Relaxed point defects in Hf4TaN4 (I4/m)

Each is one defect in a periodic cell, named by the atoms that it adds and removes. Nearby atoms may have rearranged, and its site needn't be the most stable one. Unless it was free, the lattice is the bulk crystal's, which may come from another functional.

One interstitial He atom (HeHf32N32Ta8), relaxed in r2SCAN with the lattice free:
73
Lattice="-7.0403 7.0402 0.0061 7.0358 7.0357 0.0161 -0.0043 -7.0523 -9.1374" pbc="T T T"
Ta 3.48 3.438 -6.956
Hf 0.715 -2.108 -6.865
N 2.829 -1.407 -6.852
Hf -2.091 -0.685 -6.869
Hf -4.944 0.706 -6.864
Hf 2.096 0.686 -6.86
N -2.834 1.395 -6.855
N 4.218 1.366 -6.855
Hf -0.702 2.101 -6.854
N -5.643 2.824 -6.854
N 1.373 2.814 -6.857
N -1.418 -2.827 -6.822
Hf 6.34 2.105 -6.847
Ta -3.528 3.507 -6.85
N -1.403 4.207 -6.845
Hf 0.697 4.936 -6.844
N 2.838 5.618 -6.815
Hf -2.11 6.334 -6.848
He 3.907 4.323 -5.206
N 0.715 -2.114 -4.564
N -2.132 -0.698 -4.58
Ta 0.013 0.017 -4.561
N 2.133 0.699 -4.576
Hf -2.81 1.429 -4.564
Hf 4.226 1.4 -4.571
N -0.703 2.124 -4.571
Hf -5.604 2.822 -4.569
Hf 1.395 2.808 -4.568
Hf -1.417 4.22 -4.564
N 0.675 4.913 -4.56
Hf -4.217 5.632 -4.562
N -2.118 6.341 -4.563
Ta -0.012 7.046 -4.553
N -0.681 9.153 -4.556
Hf 5.731 4.225 -4.503
Hf 2.737 5.72 -4.505
N 2.114 7.758 -4.55
Hf 2.106 0.703 -2.286
N -2.827 1.412 -2.29
Hf -0.694 2.102 -2.283
N 1.403 2.836 -2.293
Ta -3.513 3.53 -2.278
Ta 3.525 3.532 -2.293
N -1.405 4.212 -2.282
N 5.651 4.216 -2.26
Hf 0.686 4.944 -2.273
Hf -6.326 4.951 -2.267
N -4.198 5.648 -2.28
N 2.825 5.647 -2.263
Hf 4.938 6.348 -2.278
Hf -2.096 6.351 -2.278
Hf 2.101 7.746 -2.256
N -2.828 8.451 -2.287
Hf -0.69 9.146 -2.27
N 1.41 9.876 -2.272
Ta 0.008 0.008 -0.006
N -0.687 2.12 -0.006
Hf 1.417 2.828 -0.01
Hf -1.413 4.216 -0.006
N 0.694 4.924 0.003
Hf -4.219 5.631 -0.002
Hf 2.825 5.625 0.001
N 4.925 6.346 0.011
N -2.124 6.351 0.001
Ta -0.007 7.038 -0.003
N -4.914 7.74 0.001
N 2.11 7.719 0
Hf -2.823 8.46 -0.002
Hf 4.212 8.46 0.002
N -0.693 9.16 0.009
Hf 1.425 9.862 0.004
Hf -1.409 11.261 0.009
N 0.69 11.964 0.017

One interstitial B atom (BHf32N32Ta8), relaxed in r2SCAN with the lattice free:
73
Lattice="-7.0522 7.0522 0 7.0522 7.0522 0 0 -7.0522 -9.0981" pbc="T T T"
Hf -1.426 -2.828 -9.096
Hf 2.826 -1.427 -9.096
Ta 0 -0.002 -9.077
Hf -2.826 1.424 -9.096
Hf 1.425 2.824 -9.096
N -1.391 -2.824 -6.821
Hf 0.71 -2.123 -6.825
N 2.822 -1.393 -6.821
Hf -2.121 -0.712 -6.825
Hf -4.931 0.708 -6.833
Hf 2.121 0.708 -6.825
N -2.823 1.389 -6.821
N 4.229 1.389 -6.836
Hf -0.71 2.119 -6.825
Hf 6.342 2.119 -6.833
N -5.662 2.821 -6.836
N 1.391 2.821 -6.821
Ta -3.526 3.524 -6.829
Ta 3.526 3.524 -6.829
N -1.391 4.228 -6.836
Hf 0.71 4.929 -6.833
N 2.822 5.66 -6.836
Hf -2.121 6.341 -6.833
N 0.688 -2.124 -4.553
N -2.123 -0.69 -4.553
N 2.122 0.686 -4.553
Hf -2.849 1.433 -4.556
Hf 4.226 1.424 -4.562
N -0.688 2.121 -4.553
Hf -5.627 2.824 -4.562
Hf 1.435 2.847 -4.556
Hf -1.426 4.225 -4.562
Hf 5.617 4.201 -4.556
N 0.689 4.932 -4.56
Hf -4.203 5.615 -4.556
Hf 2.826 5.625 -4.562
N -2.119 6.361 -4.56
Ta 0 7.05 -4.581
N 2.118 7.74 -4.56
N -0.69 9.169 -4.56
Ta 0 -0.002 -4.438
B 0 -0.002 -2.28
Hf 2.159 0.717 -2.28
N -2.846 1.391 -2.28
Hf -0.719 2.158 -2.28
N 1.393 2.844 -2.28
Ta -3.526 3.524 -2.28
Ta 3.526 3.524 -2.28
N 5.659 4.205 -2.28
N -1.421 4.257 -2.28
Hf -6.334 4.891 -2.28
Hf 0.688 4.962 -2.28
N 2.793 5.63 -2.28
N -4.207 5.657 -2.28
Hf 4.893 6.332 -2.28
Hf -2.088 6.362 -2.28
Hf 2.088 7.738 -2.28
N -2.794 8.471 -2.28
Hf -0.688 9.138 -2.28
N 1.421 9.844 -2.28
Ta 0 -0.002 -0.122
N -0.688 2.121 -0.007
Hf 1.435 2.847 -0.004
N 0.689 4.932 0
Hf -4.203 5.615 -0.004
N -2.119 6.361 0
N 4.929 6.363 -0.007
N -4.93 7.738 -0.007
N 2.118 7.74 0
Hf 4.203 8.485 -0.004
N -0.69 9.169 0
Hf -1.435 11.253 -0.004
N 0.688 11.98 -0.007

One interstitial H atom (HHf32N32Ta8), relaxed in r2SCAN with the lattice free:
73
Lattice="-7.0279 7.0279 0 7.0279 7.0279 0 0 -7.0279 -9.1091" pbc="T T T"
N -0.673 -4.885 -9.098
Hf 1.436 -4.185 -9.107
Hf -1.396 -2.796 -9.096
N 0.714 -2.096 -9.106
Hf -4.189 -1.392 -9.096
Hf 2.839 -1.392 -9.107
N -2.099 -0.67 -9.098
N 4.929 -0.67 -9.106
Ta -7.008 0.023 -9.102
Ta 0.02 0.023 -9.102
N -4.888 0.717 -9.106
N 2.139 0.717 -9.098
Hf -2.799 1.439 -9.107
Hf 4.229 1.439 -9.096
N -0.673 2.143 -9.106
Hf 1.436 2.843 -9.096
Hf -1.396 4.232 -9.107
N 0.714 4.932 -9.098
N -1.374 -2.8 -6.825
Hf 0.717 -2.077 -6.826
N 2.841 -1.374 -6.828
Hf -2.072 -0.665 -6.823
Hf -4.907 0.72 -6.826
Hf 2.112 0.712 -6.823
N -2.8 1.421 -6.828
N 4.224 1.418 -6.825
Hf -0.677 2.124 -6.826
Hf 6.36 2.116 -6.823
N -5.61 2.844 -6.828
N 1.415 2.847 -6.825
Ta -3.494 3.537 -6.829
Ta 3.534 3.537 -6.773
N -1.378 4.231 -6.828
Hf 0.709 4.959 -6.823
N 2.844 5.657 -6.825
Hf -2.08 6.355 -6.826
N 0.716 -2.087 -4.547
N -2.091 -0.66 -4.547
Ta 0.02 0.024 -4.547
N 2.132 0.707 -4.547
Hf -2.804 1.444 -4.547
Hf 4.228 1.432 -4.547
N -0.675 2.134 -4.547
Hf -5.587 2.848 -4.547
Hf 1.428 2.844 -4.547
H 3.534 3.537 -4.547
Hf -1.401 4.227 -4.547
Hf 5.64 4.231 -4.547
N 0.703 4.94 -4.547
Hf -4.183 5.631 -4.547
Hf 2.84 5.643 -4.547
N -2.09 6.356 -4.547
Ta 0.02 7.051 -4.547
N 2.13 7.747 -4.547
N -0.663 9.163 -4.547
Hf 2.112 0.712 -2.272
N -2.8 1.421 -2.267
Hf -0.677 2.124 -2.268
N 1.415 2.847 -2.27
Ta -3.494 3.537 -2.266
Ta 3.534 3.537 -2.321
N -1.378 4.231 -2.267
N 5.654 4.228 -2.27
Hf -6.311 4.951 -2.268
Hf 0.709 4.959 -2.272
N -4.187 5.654 -2.267
N 2.844 5.657 -2.27
Hf -2.08 6.355 -2.268
Hf 4.956 6.363 -2.272
Hf 2.12 7.748 -2.268
N -2.804 8.446 -2.27
Hf -0.668 9.144 -2.272
N 1.418 9.872 -2.267

One interstitial C atom (CHf32N32Ta8), relaxed in r2SCAN with the lattice free:
73
Lattice="-7.0463 7.0463 0 7.0463 7.0463 0 0 -7.0463 -9.0917" pbc="T T T"
N -0.67 -4.945 -9.077
Hf 1.444 -4.232 -9.072
Hf -1.416 -2.864 -9.076
Hf -4.199 -1.436 -9.072
Hf 2.872 -1.448 -9.076
N 4.953 -0.702 -9.077
N -4.913 0.678 -9.077
Hf -2.831 1.424 -9.076
Hf 4.24 1.412 -9.072
Hf 1.457 2.839 -9.076
Hf -1.404 4.208 -9.072
N 0.71 4.921 -9.077
Ta 0.02 7.034 -9.047
N -1.37 -2.833 -6.815
Hf 0.728 -2.129 -6.812
N 2.841 -1.402 -6.815
Hf -2.097 -0.72 -6.812
Hf -4.909 0.696 -6.802
Hf 2.137 0.696 -6.812
N -2.801 1.378 -6.815
N 4.245 1.378 -6.8
Hf -0.688 2.105 -6.812
Hf 6.358 2.105 -6.802
N -5.636 2.809 -6.8
N 1.41 2.809 -6.815
Ta -3.503 3.511 -6.807
Ta 3.543 3.511 -6.807
N -1.37 4.213 -6.8
Hf 0.728 4.917 -6.802
N 2.841 5.645 -6.8
Hf -2.097 6.326 -6.802
Ta 0.02 -0.012 -4.568
N 0.71 -2.125 -4.537
N -2.093 -0.702 -4.537
N 2.134 0.678 -4.537
Hf -2.807 1.412 -4.543
Hf 4.215 1.424 -4.538
N -0.67 2.101 -4.537
Hf -5.59 2.84 -4.538
Hf 1.444 2.815 -4.543
Hf -1.416 4.183 -4.538
Hf 5.642 4.208 -4.543
N 0.704 4.921 -4.522
Hf -4.199 5.61 -4.543
Hf 2.872 5.598 -4.538
N -2.093 6.351 -4.522
N 2.133 7.718 -4.522
N -0.663 9.147 -4.522
Ta 0.02 7.034 -4.401
Hf 2.113 0.684 -2.261
N -2.776 1.397 -2.261
Hf -0.676 2.08 -2.261
N 1.429 2.784 -2.261
Ta -3.503 3.511 -2.261
Ta 3.543 3.511 -2.261
N -1.365 4.206 -2.261
N 5.658 4.238 -2.261
Hf -6.33 4.942 -2.261
Hf 0.738 4.889 -2.261
N -4.23 5.626 -2.261
N 2.848 5.649 -2.261
Hf -2.125 6.316 -2.261
Hf 4.974 6.338 -2.261
C 0.02 7.034 -2.261
Hf 2.165 7.752 -2.261
N -2.808 8.419 -2.261
Hf -0.698 9.18 -2.261
N 1.405 9.862 -2.261
Ta 0.02 7.034 -0.122
N 0.704 4.921 -0.001
N -2.093 6.351 -0.001
N 2.133 7.718 -0.001
N -0.663 9.147 -0.001

One interstitial Al atom (AlHf32N32Ta8), relaxed in r2SCAN with the lattice free:
73
Lattice="-7.0809 7.0809 0 7.0809 7.0809 0 0 -7.0809 -9.1287" pbc="T T T"
N -0.711 -4.919 -9.115
Hf -1.44 -2.823 -9.11
Hf 2.821 -1.442 -9.11
N 4.917 -0.713 -9.115
Ta 0 -0.002 -9.111
N -4.917 0.709 -9.115
Hf -2.822 1.438 -9.11
Hf 1.44 2.819 -9.11
N 0.711 4.915 -9.115
Ta 0 7.079 -9.045
Hf 0.705 -2.128 -6.853
Hf -2.126 -0.707 -6.853
Hf -4.955 0.703 -6.851
Hf 2.126 0.703 -6.853
N 4.24 1.406 -6.855
Hf -0.705 2.124 -6.853
Hf 6.376 2.124 -6.851
N -5.673 2.839 -6.855
Ta -3.541 3.539 -6.852
Ta 3.54 3.539 -6.852
N -1.408 4.238 -6.855
Hf 0.705 4.953 -6.851
N 2.84 5.671 -6.855
Hf -2.126 6.374 -6.851
N -1.408 -2.842 -6.849
N 2.84 -1.41 -6.849
N -2.841 1.406 -6.849
N 1.408 2.839 -6.849
Ta 0 -0.002 -4.658
N 0.711 -2.166 -4.589
N -2.164 -0.713 -4.589
N 2.164 0.709 -4.589
Hf -2.847 1.418 -4.571
Hf 4.259 1.438 -4.594
N -0.711 2.162 -4.589
Hf -5.641 2.819 -4.594
Hf 1.42 2.844 -4.571
Hf 5.66 4.233 -4.571
Hf -1.44 4.258 -4.594
N 0.682 4.948 -4.575
Hf 2.821 5.639 -4.594
Hf -4.235 5.659 -4.571
N -2.131 6.397 -4.575
Ta 0 7.079 -4.592
N 2.131 7.761 -4.575
N -0.682 9.21 -4.575
Al 0 -0.002 -2.287
Hf 2.295 0.799 -2.287
N -2.881 1.384 -2.287
Hf -0.801 2.294 -2.287
N 1.386 2.879 -2.287
Ta -3.541 3.539 -2.287
Ta 3.54 3.539 -2.287
N 5.694 4.199 -2.287
N -1.44 4.322 -2.287
Hf -6.281 4.784 -2.287
Hf 0.685 4.985 -2.287
N 2.757 5.639 -2.287
N -4.201 5.693 -2.287
Hf 4.785 6.279 -2.287
Hf -2.094 6.394 -2.287
Hf 2.094 7.764 -2.287
N -2.757 8.519 -2.287
Hf -0.685 9.173 -2.287
N 1.44 9.836 -2.287
Hf 1.42 2.845 -0.004
N 0.682 4.948 0.001
Hf -4.235 5.659 -0.004
N -2.131 6.397 0.001
N 2.131 7.761 0.001
Hf 4.234 8.499 -0.004
N -0.682 9.21 0.001
Hf -1.42 11.314 -0.004

One interstitial S atom (Hf32N32STa8), relaxed in r2SCAN with the lattice free:
73
Lattice="-7.0769 7.0769 0 7.0769 7.0769 0 0 -7.0769 -9.1099" pbc="T T T"
Hf 1.422 -4.224 -9.107
Hf -1.445 -2.821 -9.086
N 0.677 -2.128 -9.108
Hf -4.223 -1.424 -9.107
Hf 2.819 -1.447 -9.086
N -2.126 -0.679 -9.108
Ta 0 -0.002 -9.089
N 2.126 0.675 -9.108
Hf -2.819 1.443 -9.086
Hf 4.222 1.421 -9.107
N -0.677 2.124 -9.108
Hf 1.445 2.817 -9.086
Hf -1.423 4.221 -9.107
Ta 0 7.075 -8.912
N -1.419 -2.85 -6.842
Hf 0.688 -2.109 -6.829
N 2.848 -1.42 -6.842
Hf -2.107 -0.69 -6.829
Hf -4.97 0.686 -6.846
Hf 2.107 0.686 -6.829
N -2.849 1.417 -6.842
N 4.228 1.417 -6.833
Hf -0.688 2.105 -6.829
Hf 6.389 2.105 -6.846
N -5.659 2.847 -6.833
N 1.418 2.847 -6.842
Ta -3.539 3.537 -6.838
Ta 3.538 3.537 -6.838
N -1.419 4.227 -6.833
Hf 0.688 4.968 -6.846
N 2.848 5.657 -6.833
Hf -2.107 6.387 -6.846
Ta 0 -0.002 -4.763
Hf -2.855 1.421 -4.569
Hf 4.258 1.443 -4.59
Hf -5.632 2.817 -4.59
Hf 1.422 2.853 -4.569
Hf 5.654 4.221 -4.569
Hf -1.445 4.256 -4.59
N 0.677 4.949 -4.567
Hf 2.819 5.63 -4.59
Hf -4.223 5.653 -4.569
N -2.126 6.398 -4.567
Ta 0 7.075 -4.586
N 2.126 7.752 -4.567
N -0.677 9.201 -4.567
N 0.704 -2.147 -4.543
N -2.145 -0.706 -4.543
N 2.145 0.702 -4.543
N -0.704 2.143 -4.543
S 0 -0.002 -2.283
Hf 2.296 0.831 -2.283
N -2.844 1.348 -2.283
Hf -0.833 2.294 -2.283
N 1.35 2.842 -2.283
Ta -3.539 3.537 -2.283
Ta 3.538 3.537 -2.283
N 5.727 4.231 -2.283
N -1.424 4.323 -2.283
Hf -6.245 4.779 -2.283
Hf 0.694 4.977 -2.283
N -4.233 5.725 -2.283
N 2.752 5.651 -2.283
Hf 4.781 6.243 -2.283
Hf -2.098 6.381 -2.283
Hf 2.098 7.769 -2.283
N -2.752 8.499 -2.283
Hf -0.694 9.173 -2.283
N 1.423 9.827 -2.283
N -0.704 2.143 -0.023
N 4.932 6.371 -0.023
N -4.932 7.779 -0.023
N 0.704 12.007 -0.023

One interstitial P atom (Hf32N32PTa8), relaxed in r2SCAN with the lattice free:
73
Lattice="-7.0773 7.0773 0 7.0773 7.0773 0 0 -7.0773 -9.1169" pbc="T T T"
N -0.658 -4.962 -9.102
Hf 1.462 -4.27 -9.081
Hf -1.4 -2.863 -9.096
N 0.728 -2.166 -9.115
Hf -4.238 -1.454 -9.081
Hf 2.871 -1.432 -9.096
N -2.134 -0.72 -9.115
N 4.97 -0.69 -9.102
N -4.93 0.666 -9.102
N 2.174 0.696 -9.115
Hf -2.831 1.408 -9.096
Hf 4.279 1.43 -9.081
N -0.688 2.142 -9.115
Hf 1.441 2.839 -9.096
Hf -1.422 4.246 -9.081
N 0.698 4.938 -9.102
Ta 0.02 7.065 -9.075
Ta 0.02 -0.012 -8.954
N -1.399 -2.86 -6.822
Hf 0.712 -2.125 -6.833
N 2.868 -1.431 -6.822
Hf -2.092 -0.704 -6.833
Hf -4.944 0.68 -6.82
Hf 2.133 0.68 -6.833
N -2.828 1.407 -6.822
N 4.25 1.407 -6.83
Hf -0.672 2.101 -6.833
Hf 6.406 2.101 -6.82
N -5.638 2.836 -6.83
N 1.439 2.836 -6.822
Ta -3.518 3.527 -6.826
Ta 3.559 3.527 -6.826
N -1.399 4.217 -6.83
Hf 0.712 4.953 -6.82
N 2.868 5.646 -6.83
Hf -2.092 6.373 -6.82
Ta 0.02 7.065 -4.698
N 0.698 -2.139 -4.55
N -2.107 -0.69 -4.55
Ta 0.02 -0.012 -4.577
N 2.147 0.666 -4.55
Hf -2.799 1.43 -4.571
Hf 4.246 1.408 -4.556
N -0.658 2.115 -4.55
Hf -5.637 2.839 -4.556
Hf 1.462 2.807 -4.571
Hf -1.4 4.214 -4.556
Hf 5.655 4.246 -4.571
Hf -4.238 5.623 -4.571
Hf 2.871 5.645 -4.556
N 0.728 4.911 -4.538
N -2.134 6.357 -4.538
N 2.174 7.773 -4.538
N -0.688 9.219 -4.538
Hf 2.119 0.676 -2.268
N -2.731 1.419 -2.268
Hf -0.668 2.087 -2.268
N 1.451 2.74 -2.268
Ta -3.518 3.527 -2.268
Ta 3.559 3.527 -2.268
N -1.348 4.205 -2.268
N 5.667 4.314 -2.268
Hf 0.829 4.793 -2.268
Hf -6.369 4.967 -2.268
N -4.305 5.635 -2.268
N 2.88 5.697 -2.268
Hf -2.252 6.257 -2.268
Hf 4.999 6.377 -2.268
P 0.02 7.065 -2.268
Hf 2.292 7.874 -2.268
N -2.84 8.433 -2.268
Hf -0.788 9.337 -2.268
N 1.388 9.925 -2.268

One interstitial F atom (FHf32N32Ta8), relaxed in r2SCAN with the lattice free:
73
Lattice="-7.0365 7.0365 0 7.0365 7.0365 0 0 -7.0365 -9.1512" pbc="T T T"
Hf 1.391 -4.203 -9.119
N 0.656 -2.09 -9.125
Hf 2.805 -1.388 -9.119
N 4.918 -0.653 -9.125
Ta -0.013 0.016 -9.135
Ta 7.024 0.016 -9.135
N -4.944 0.685 -9.125
Hf -2.83 1.42 -9.119
N -0.682 2.122 -9.125
Hf -1.417 4.235 -9.119
N -1.413 -2.811 -6.871
Hf 0.68 -2.073 -6.866
Hf -2.115 -0.675 -6.866
Hf -4.961 0.709 -6.866
Hf 2.089 0.707 -6.866
N 4.197 1.416 -6.872
Hf -0.706 2.104 -6.866
Hf 6.333 2.118 -6.866
N 1.388 2.843 -6.872
Ta -3.531 3.534 -6.874
Ta 3.505 3.534 -6.946
Hf 0.678 4.95 -6.866
N 2.814 5.652 -6.872
Hf -2.101 6.36 -6.866
N 2.828 -1.393 -6.848
N -2.854 1.425 -6.848
N -5.64 2.857 -6.848
N -1.422 4.212 -6.848
N 0.687 -2.116 -4.568
N -2.163 -0.704 -4.558
Ta -0.013 0.016 -4.575
N 2.137 0.736 -4.558
Hf 4.25 1.346 -4.613
Hf -2.819 1.438 -4.571
N -0.712 2.148 -4.568
Hf -5.628 2.823 -4.571
Hf 1.318 2.789 -4.613
Hf -1.434 4.246 -4.571
Hf 5.693 4.279 -4.613
N 0.707 4.903 -4.558
Hf -4.243 5.631 -4.571
Hf 2.761 5.722 -4.613
N -2.145 6.353 -4.568
Ta -0.013 7.052 -4.575
N 2.119 7.752 -4.568
N -0.733 9.202 -4.558
F 3.505 3.534 -3.931
Hf 2.093 0.722 -2.265
N -2.842 1.408 -2.286
Hf -0.726 2.114 -2.263
N 1.41 2.849 -2.315
Ta -3.531 3.534 -2.295
N -1.405 4.223 -2.286
N 5.601 4.219 -2.315
Hf 0.694 4.946 -2.265
Hf -6.336 4.955 -2.263
N 2.82 5.629 -2.315
N -4.22 5.66 -2.286
Hf -2.111 6.339 -2.263
Hf 4.918 6.346 -2.265
Hf 2.085 7.766 -2.263
N -2.846 8.475 -2.315
Hf -0.719 9.158 -2.265
N 1.379 9.882 -2.286
Ta 3.505 3.534 -1.844
N -0.719 2.12 -0.002
Hf -1.428 4.224 0
Hf -4.221 5.638 0
N -2.117 6.347 -0.002
N 2.091 7.758 -0.002
Hf 4.195 8.467 0
Hf 1.402 9.881 0
N 0.693 11.985 -0.002
